Relaxed structures from a DFT study of an O vacancy near the interface of SiO2 on Si(001) under 1.5% biaxial compression

They can include metastable forms and reference structures, such as a clean host or a free molecule. Learned potentials proposed many of the starting structures, and made any amorphous part.

A periodic cell (H6O68Si133), relaxed in HSE06:
207
Lattice="10.7253 0 0 0 10.7253 0 0.5164 0.1638 30.357" pbc="T T T"
O 8.176 2.675 0.245
O 2.779 8.051 0.151
Si 4.369 4.033 0.631
Si 1.63 6.972 0.617
Si 3.892 9.165 0.63
Si 1.293 1.266 0.692
Si 7.143 1.521 0.795
Si 9.304 3.717 0.831
Si 7.359 7.262 0.799
Si 9.039 8.966 0.778
Si 2.782 5.302 1.86
Si 2.802 0.033 1.984
Si 8.224 5.436 2.007
Si 0.115 8.079 2.016
Si 5.501 8.078 1.976
Si 5.605 2.727 2.095
Si 8.188 10.677 2.14
Si 10.756 2.537 2.184
Si 1.464 4.003 3.343
Si 4.155 6.648 3.295
Si 4.166 1.367 3.372
Si 6.896 4.105 3.446
Si 9.582 6.693 3.433
Si 1.455 9.433 3.39
Si 6.739 9.417 3.456
Si 9.481 1.246 3.58
Si 2.814 2.7 4.747
Si 2.821 8.03 4.688
Si 5.453 0.047 4.824
Si 8.171 2.706 4.829
Si 0.175 5.344 4.788
Si 5.48 5.393 4.775
Si 8.16 8.048 4.751
Si 0.157 10.686 4.877
Si 4.147 4.042 6.143
Si 1.503 6.72 6.133
Si 4.114 9.379 6.135
Si 1.485 1.367 6.169
Si 6.81 1.382 6.188
Si 9.542 4.025 6.176
Si 6.827 6.729 6.156
Si 9.488 9.361 6.182
Si 5.478 2.722 7.543
Si 2.827 5.391 7.531
Si 8.176 5.374 7.517
Si 0.132 8.033 7.52
Si 5.479 8.076 7.524
Si 2.8 10.73 7.529
Si 8.167 10.75 7.537
Si 0.141 2.688 7.556
Si 4.133 1.371 8.887
Si 9.504 1.359 8.933
Si 1.485 4.042 8.905
Si 6.837 4.051 8.916
Si 4.156 6.736 8.926
Si 9.521 6.702 8.896
Si 1.445 9.399 8.904
Si 6.807 9.426 8.906
Si 8.16 8.054 10.232
Si 5.465 0.065 10.267
Si 2.826 2.712 10.284
Si 8.162 2.711 10.31
Si 5.51 5.396 10.294
Si 10.863 5.369 10.27
Si 2.793 8.082 10.291
Si 10.849 10.741 10.297
Si 9.472 9.38 11.621
Si 4.12 9.474 11.645
Si 1.486 1.373 11.652
Si 6.765 1.402 11.68
Si 4.172 4.055 11.672
Si 9.528 4.059 11.669
Si 1.476 6.694 11.656
Si 6.851 6.744 11.664
Si 10.894 2.724 13.014
Si 10.786 7.996 12.972
Si 5.481 8.131 12.959
Si 8.084 10.704 12.957
Si 2.806 0.071 13.082
Si 5.465 2.757 13.13
Si 2.864 5.402 13.054
Si 8.195 5.404 13.054
Si 9.448 1.342 14.215
Si 1.407 9.333 14.276
Si 1.53 4.05 14.421
Si 4.208 6.832 14.386
Si 6.764 9.413 14.416
Si 4.117 1.421 14.542
Si 6.848 4.138 14.48
Si 9.504 6.729 14.486
Si 10.716 10.638 15.537
Si 8.233 2.683 15.678
Si 2.757 8.108 15.713
Si 10.93 5.395 15.792
Si 5.69 5.71 15.823
Si 8.11 8.09 15.809
Si 5.479 10.772 15.847
Si 2.983 2.955 15.952
O 1.043 0.896 16.315
Si 9.929 3.657 16.942
Si 9.257 9.644 17.045
Si 7.137 1.184 17.088
Si 4.156 4.598 17.053
Si 1.75 6.554 17.148
Si 3.938 9.529 17.106
Si 0.778 2.025 17.447
O 2.296 2.61 17.459
Si 6.83 7.026 17.47
O 2.97 5.579 17.624
O 8.211 10.782 17.594
H 3.036 10.463 17.83
O 4.959 4.026 18.341
H 9.505 4.049 18.294
O 6.64 1.998 18.406
O 9.864 8.904 18.365
O 1.133 7.197 18.521
Si 5.269 8.38 18.608
O 10.948 1.285 18.767
Si 6.216 3.386 19.105
O 7.478 4.406 19.188
O 9.482 6.408 19.259
Si 10.5 7.696 19.257
Si 7.91 5.97 19.381
O 5.904 9.612 19.507
O 4.62 7.352 19.725
Si 10.68 1.124 20.346
O 5.712 3.084 20.589
O 9.103 1.037 20.75
O 0.629 10.441 20.792
O 4.541 0.751 20.935
O 0.578 2.421 21.042
O 7.612 6.29 20.957
Si 5.495 10.184 20.97
Si 10.687 9.016 21.239
O 3.147 2.905 21.271
Si 4.403 7.471 21.331
Si 4.612 2.283 21.442
O 9.114 9.297 21.601
O 2.914 6.968 21.696
O 4.675 9.016 21.741
O 6.848 10.624 21.716
Si 8.439 10.75 21.839
Si 1.691 3.151 21.931
O 1.41 4.761 21.892
O 5.406 6.557 22.192
Si 6.908 6.022 22.392
O 0.698 8.633 22.621
Si 2.291 5.854 22.689
O 6.902 4.459 22.815
O 5.143 2.413 22.964
O 8.753 0.549 23.333
O 1.555 2.521 23.407
O 3.479 5.03 23.407
O 7.592 6.848 23.606
Si 6.18 3.361 23.767
O 1.447 6.544 23.879
Si 0.664 7.944 24.076
H 1.983 2.944 24.154
O 7.271 2.422 24.474
O 9.889 7.636 24.519
Si 8.065 1.041 24.703
O 5.36 4.14 24.927
Si 3.95 4.916 24.941
Si 8.459 7.081 24.949
O 1.347 8.853 25.21
O 7.055 10.611 25.239
O 2.78 4.044 25.647
O 4.115 6.378 25.576
O 9.249 1.332 25.757
O 8.621 5.679 25.752
O 7.812 8.179 25.95
O 5.3 8.711 26.068
Si 6.769 9.378 26.246
H 2.85 10.555 26.262
O 0.738 2.639 26.486
Si 2.046 9.373 26.579
Si 4.403 7.509 26.69
Si 9.972 2.163 26.925
Si 2.027 3.479 26.955
O 3.005 8.177 27.151
O 9.129 3.511 27.251
Si 8.809 5.1 27.251
O 3.051 2.505 27.73
O 5.171 4.09 27.739
O 0.939 9.769 27.698
O 6.874 9.97 27.757
O 1.645 4.718 27.909
O 5.186 6.757 27.901
O 5.351 1.393 28.042
O 10.028 5.912 27.97
O 7.447 5.358 28.071
O 10.117 1.158 28.187
Si 4.518 2.735 28.355
Si 5.882 5.389 28.419
Si 6.094 0.178 28.822
Si 10.859 10.59 28.834
Si 0.566 5.437 28.869
O 1.324 6.633 29.64
O 9.809 9.594 29.565
O 5.019 10 29.625
H 7.599 7.173 29.725
O 7.117 0.859 29.857
O 4.426 3.006 29.947
O 10.735 4.364 29.93
O 1.101 0.36 30.027
O 5.687 5.278 30.03
H 2.354 2.495 30.21

A periodic cell (H12O137Si266), relaxed in HSE06:
415
Lattice="10.7253 10.7253 0 -10.7253 10.7253 0 0.5164 0.1638 30.357" pbc="T T T"
O -7.943 8.051 0.147
O -2.543 2.666 0.248
O 2.777 8.056 0.161
O -2.532 13.386 0.251
Si 1.626 6.976 0.619
Si -6.829 9.162 0.631
Si 3.892 9.17 0.631
Si -6.363 14.753 0.628
Si 4.37 14.761 0.622
Si 1.637 17.694 0.613
Si -9.443 11.983 0.684
Si 1.284 12.002 0.73
Si -1.42 3.712 0.837
Si -3.378 7.243 0.805
Si -1.709 8.956 0.786
Si -3.578 12.239 0.791
Si 7.147 12.238 0.795
Si -1.416 14.446 0.827
Si -3.377 17.979 0.799
Si -1.697 19.686 0.774
Si 2.782 5.304 1.859
Si 2.792 16.033 1.863
Si -2.508 5.423 2.016
Si -5.225 8.074 1.982
Si 0.103 8.078 2.014
Si 5.498 8.078 1.978
Si -7.928 10.753 1.978
Si 2.804 10.757 1.993
Si -2.51 16.153 2.006
Si 0.108 18.798 2.004
Si -2.537 10.672 2.146
Si 8.192 10.67 2.144
Si -5.126 13.438 2.086
Si 5.601 13.442 2.085
Si 0.042 2.538 2.185
Si 0.047 13.299 2.202
Si 1.469 4.001 3.342
Si -6.566 6.645 3.297
Si 4.154 6.644 3.291
Si -3.838 4.092 3.443
Si -1.144 6.684 3.43
Si -9.274 9.424 3.379
Si 1.45 9.427 3.386
Si -6.561 12.082 3.364
Si 4.17 12.089 3.371
Si 1.478 14.744 3.356
Si -3.838 14.82 3.437
Si -1.145 17.41 3.423
Si -3.986 9.413 3.458
Si 6.739 9.413 3.455
Si -1.233 11.975 3.568
Si 9.49 11.966 3.574
Si -7.906 8.025 4.686
Si 2.818 8.024 4.687
Si -7.909 13.416 4.745
Si -2.563 18.765 4.747
Si -2.554 2.695 4.824
Si 0.175 5.336 4.787
Si -5.245 5.384 4.776
Si -2.564 8.04 4.751
Si -5.276 10.765 4.821
Si 5.454 10.767 4.823
Si -2.555 13.423 4.82
Si 2.819 13.42 4.751
Si -5.247 16.111 4.77
Si 0.175 16.071 4.791
Si -10.567 10.675 4.872
Si 0.156 10.683 4.872
Si 1.504 6.709 6.129
Si -6.611 9.37 6.128
Si 4.114 9.371 6.127
Si -6.575 14.758 6.137
Si 4.152 14.759 6.143
Si -3.898 17.444 6.148
Si 1.506 17.439 6.131
Si -1.182 4.014 6.169
Si -3.897 6.719 6.152
Si -1.234 9.354 6.176
Si -9.238 12.079 6.161
Si -3.913 12.098 6.179
Si 1.487 12.082 6.163
Si 6.813 12.097 6.185
Si -1.182 14.74 6.165
Si -1.234 20.075 6.177
Si -2.547 5.361 7.513
Si 2.827 5.378 7.528
Si 0.133 8.023 7.516
Si -5.246 8.064 7.52
Si 5.48 8.065 7.518
Si -7.924 10.718 7.525
Si -2.559 10.738 7.531
Si 2.801 10.72 7.525
Si 8.168 10.736 7.533
Si -5.244 13.435 7.537
Si 0.141 13.403 7.55
Si 5.481 13.436 7.542
Si -2.547 16.086 7.509
Si 2.826 16.105 7.529
Si 0.135 18.746 7.518
Si 0.142 2.675 7.55
Si 1.487 4.027 8.898
Si -1.201 6.689 8.889
Si 4.16 6.723 8.917
Si -3.916 9.413 8.899
Si 1.448 9.386 8.896
Si 6.808 9.412 8.9
Si -6.586 12.08 8.877
Si -1.219 12.071 8.923
Si 4.135 12.082 8.88
Si 9.507 12.07 8.925
Si -3.882 14.761 8.904
Si 1.486 14.754 8.897
Si 6.841 14.764 8.91
Si -1.199 17.41 8.886
Si 4.158 17.448 8.919
Si 1.45 20.108 8.895
Si -2.565 8.038 10.227
Si -2.559 18.761 10.222
Si 0.141 5.353 10.265
Si 2.796 8.066 10.284
Si 0.125 10.725 10.289
Si -5.257 10.776 10.264
Si 5.465 10.775 10.263
Si -7.895 13.418 10.274
Si -2.561 13.42 10.304
Si 2.827 13.422 10.279
Si 8.163 13.421 10.305
Si -5.209 16.104 10.282
Si 0.139 16.075 10.267
Si 5.51 16.106 10.288
Si 2.796 18.79 10.287
Si 0.126 21.444 10.285
Si 1.483 6.675 11.648
Si -1.25 9.364 11.611
Si 9.474 9.362 11.611
Si -6.599 9.454 11.637
Si 4.122 9.455 11.637
Si -9.233 12.068 11.632
Si 1.487 12.081 11.642
Si -3.862 17.446 11.648
Si 1.477 17.401 11.648
Si -1.195 4.041 11.659
Si -3.875 6.726 11.655
Si -3.954 12.111 11.675
Si 6.765 12.114 11.673
Si -6.543 14.757 11.653
Si -1.193 14.761 11.664
Si 4.172 14.764 11.663
Si 5.494 8.107 12.94
Si 8.084 10.685 12.947
Si 0.169 2.686 12.989
Si -2.534 5.383 13.044
Si 2.875 5.372 13.037
Si 0.065 7.979 12.963
Si -5.241 8.112 12.961
Si -2.635 10.685 12.954
Si 0.166 13.419 13.015
Si -2.524 16.106 13.048
Si 2.86 16.105 13.049
Si 0.061 18.703 12.965
Si -7.916 10.772 13.071
Si 2.805 10.779 13.071
Si -5.254 13.467 13.126
Si 5.464 13.469 13.127
Si -1.269 12.029 14.224
Si 9.445 12.046 14.203
Si 1.414 9.313 14.264
Si 1.409 20.039 14.262
Si 1.547 3.993 14.381
Si 4.236 6.793 14.356
Si -3.947 9.392 14.414
Si 6.765 9.392 14.402
Si 1.525 14.751 14.414
Si 4.198 17.538 14.375
Si -1.218 6.703 14.466
Si -6.597 12.116 14.526
Si 4.113 12.127 14.53
Si -3.862 14.837 14.476
Si 6.847 14.847 14.477
Si -1.22 17.434 14.477
Si 10.722 10.623 15.524
Si 0.005 10.602 15.557
Si 0.209 5.33 15.727
Si 2.786 8.074 15.663
Si -2.481 13.377 15.682
Si 8.23 13.381 15.671
Si 2.753 18.818 15.708
Si -5.045 5.7 15.815
Si 5.713 5.69 15.821
Si -2.598 8.07 15.813
Si 8.115 8.078 15.803
Si 5.472 10.743 15.834
Si -5.233 10.753 15.846
Si 0.206 16.101 15.788
Si 2.998 2.92 15.934
Si 2.981 13.661 15.941
O 1.063 0.89 16.273
O 1.054 11.616 16.298
Si -0.789 3.622 16.926
Si -0.791 14.364 16.944
Si 4.181 4.561 17.036
Si 1.771 6.486 17.028
Si 9.264 9.635 17.038
Si 4.146 15.311 17.042
Si -6.798 9.528 17.09
Si 3.93 9.496 17.087
Si -1.456 9.613 17.079
Si -3.579 11.887 17.099
Si 7.126 11.881 17.073
Si 1.745 17.267 17.142
Si 0.794 2 17.422
O 2.31 2.589 17.443
Si 0.788 12.735 17.44
Si -3.922 7.03 17.455
Si 6.835 7.025 17.471
O 2.305 13.32 17.456
O 2.982 5.541 17.577
O -2.504 10.759 17.605
O 8.211 10.767 17.585
O 2.963 16.292 17.618
H 3.008 10.428 17.788
H -7.701 10.474 17.798
H -1.205 4.015 18.278
O 1.095 7.141 18.349
O -5.761 14.719 18.341
O 4.929 14.717 18.331
H -1.212 14.755 18.297
O -0.886 8.875 18.424
O -4.067 12.709 18.418
O 6.61 12.686 18.39
O -0.857 19.623 18.359
O 1.131 17.913 18.515
Si -5.462 8.408 18.6
Si 5.269 8.382 18.605
O 0.242 1.241 18.735
O 0.241 11.977 18.758
O -3.272 4.369 19.141
O -1.273 6.317 19.128
Si -0.237 7.567 19.131
Si -4.494 14.103 19.108
Si 6.19 14.077 19.084
O -3.238 15.131 19.173
Si -2.846 5.931 19.328
O -1.242 17.134 19.272
Si -0.221 18.419 19.257
Si -2.813 16.694 19.389
O 5.888 9.637 19.484
O -4.845 9.663 19.481
O -6.084 7.381 19.733
O 4.64 7.36 19.736
Si -0.005 1.131 20.323
Si -0.048 11.951 20.341
O 0.195 7.978 20.63
O -4.975 13.824 20.606
O 5.701 13.791 20.576
O -1.627 11.858 20.73
O 9.148 11.801 20.75
O 0.652 21.173 20.793
O -3.097 6.264 20.91
O 0.665 10.616 20.92
O 4.516 11.474 20.948
O 0.547 13.311 20.939
O 0.645 2.443 20.962
Si -5.227 10.235 20.952
Si 5.51 10.208 20.956
O -6.192 11.522 20.953
O -3.116 16.996 20.969
Si -0.034 19.753 21.23
O 3.187 2.982 21.291
Si -6.282 7.515 21.34
Si 4.425 7.489 21.343
O 3.132 13.649 21.258
Si 4.591 13.012 21.437
Si -6.091 13.052 21.466
Si 0.046 9.273 21.578
O 9.117 9.324 21.573
O 2.912 7.063 21.7
O -6.013 9.06 21.743
O -3.867 10.682 21.671
O 6.869 10.693 21.662
O 2.954 17.758 21.72
O 1.407 4.822 21.797
O 4.753 9.021 21.758
O -1.542 9.49 21.819
Si 8.459 10.784 21.819
Si 1.702 3.217 21.885
Si -2.301 10.914 21.871
Si 1.671 13.959 21.88
O 1.441 15.575 21.859
O 5.395 6.53 22.197
O -5.273 6.601 22.192
Si -3.783 6.023 22.361
Si -3.819 16.746 22.409
Si 2.217 5.942 22.631
O 0.684 19.36 22.619
Si 2.327 16.633 22.693
O -3.831 4.463 22.79
O -3.804 15.191 22.871
O 0.788 9.052 22.98
O -5.57 13.176 22.995
O 5.119 13.157 22.959
O 8.758 11.278 23.326
O -2.087 11.569 23.323
O 1.467 13.311 23.341
O 1.506 2.613 23.365
O 3.373 5.14 23.422
O 3.501 15.777 23.396
O -3.056 6.834 23.559
O -3.144 17.597 23.613
O 1.289 6.624 23.754
Si -4.586 14.148 23.838
Si 6.174 14.097 23.75
O 1.494 17.307 23.898
H 1.918 3.037 24.121
H 1.921 13.681 24.1
Si 0.666 18.683 24.078
Si 0.661 8.033 24.219
O 7.268 13.154 24.445
O -0.823 18.322 24.514
O -0.868 7.775 24.589
Si 8.059 11.775 24.69
O -3.577 13.227 24.686
Si -2.736 11.855 24.765
Si 3.853 5.003 24.945
Si -2.269 7.104 24.944
O 5.369 14.878 24.921
O -5.444 14.995 24.916
Si 3.956 15.649 24.935
Si -2.265 17.812 24.953
O -3.684 10.611 25.216
O 7.046 10.624 25.227
O 1.318 19.619 25.209
O 1.403 8.657 25.485
O 2.716 4.073 25.629
O 3.973 6.441 25.647
O 2.78 14.77 25.626
O 4.118 17.109 25.578
O -2.069 5.702 25.739
O -1.517 12.061 25.801
O 9.231 12.07 25.756
O -2.133 16.412 25.767
O -3.007 8.151 25.934
O 7.848 8.21 25.947
O 5.326 8.691 26.044
O -5.483 8.752 26.082
Si -3.997 9.389 26.233
Si 6.779 9.388 26.235
H -7.881 10.558 26.288
H 2.841 10.552 26.309
O 0.723 2.63 26.499
O 0.752 13.333 26.462
Si -8.702 9.382 26.585
Si -6.35 7.521 26.694
Si 4.435 7.529 26.745
Si 2.109 9.361 26.75
Si -0.774 2.169 26.93
Si -0.738 12.885 26.938
Si 2.033 14.189 26.931
Si 2.006 3.486 26.951
O 2.962 18.889 27.146
O -1.608 3.526 27.249
Si -1.918 5.119 27.241
O -1.548 14.251 27.258
Si -1.89 15.833 27.257
O 3.137 8.258 27.369
O -3.857 9.981 27.74
O 6.866 9.976 27.748
O -7.666 13.249 27.698
O 3.063 13.218 27.702
O -5.516 14.803 27.739
O 5.164 14.826 27.73
O 0.915 20.504 27.702
O 1.005 9.79 27.848
O 1.63 4.716 27.916
O 5.277 6.74 27.883
O -5.563 6.772 27.906
O 1.644 15.415 27.898
O -0.666 16.659 27.949
O -3.292 5.385 28.037
O -0.706 5.922 27.981
O -5.389 12.112 28.046
O 5.363 12.132 28.049
O -3.228 16.048 28.123
O -0.587 11.893 28.208
O 10.085 11.887 28.192
Si -6.207 13.465 28.346
Si 4.518 13.469 28.347
Si -4.799 16.091 28.43
Si 5.873 16.129 28.408
Si 10.827 10.592 28.837
Si -4.632 10.904 28.819
Si 6.096 10.908 28.822
Si 0.558 5.442 28.876
Si 0.106 10.602 28.909
Si 0.582 16.159 28.857
O 1.326 6.636 29.639
O -0.973 9.588 29.567
O 9.779 9.586 29.558
O -5.695 9.993 29.627
O 5.018 10.009 29.627
O 1.357 17.343 29.627
H -3.135 7.157 29.731
H -3.14 17.898 29.726
O -3.603 11.59 29.845
O 0.003 4.371 29.938
O 7.127 11.576 29.856
O -6.325 13.742 29.935
O 4.399 13.748 29.936
O 0.001 15.101 29.92
O -9.666 11.078 30.043
O -5.03 15.993 30.037
O 5.693 16.002 30.021
H 2.343 2.467 30.177
O 0.981 11.083 30.174
H 2.339 13.158 30.158
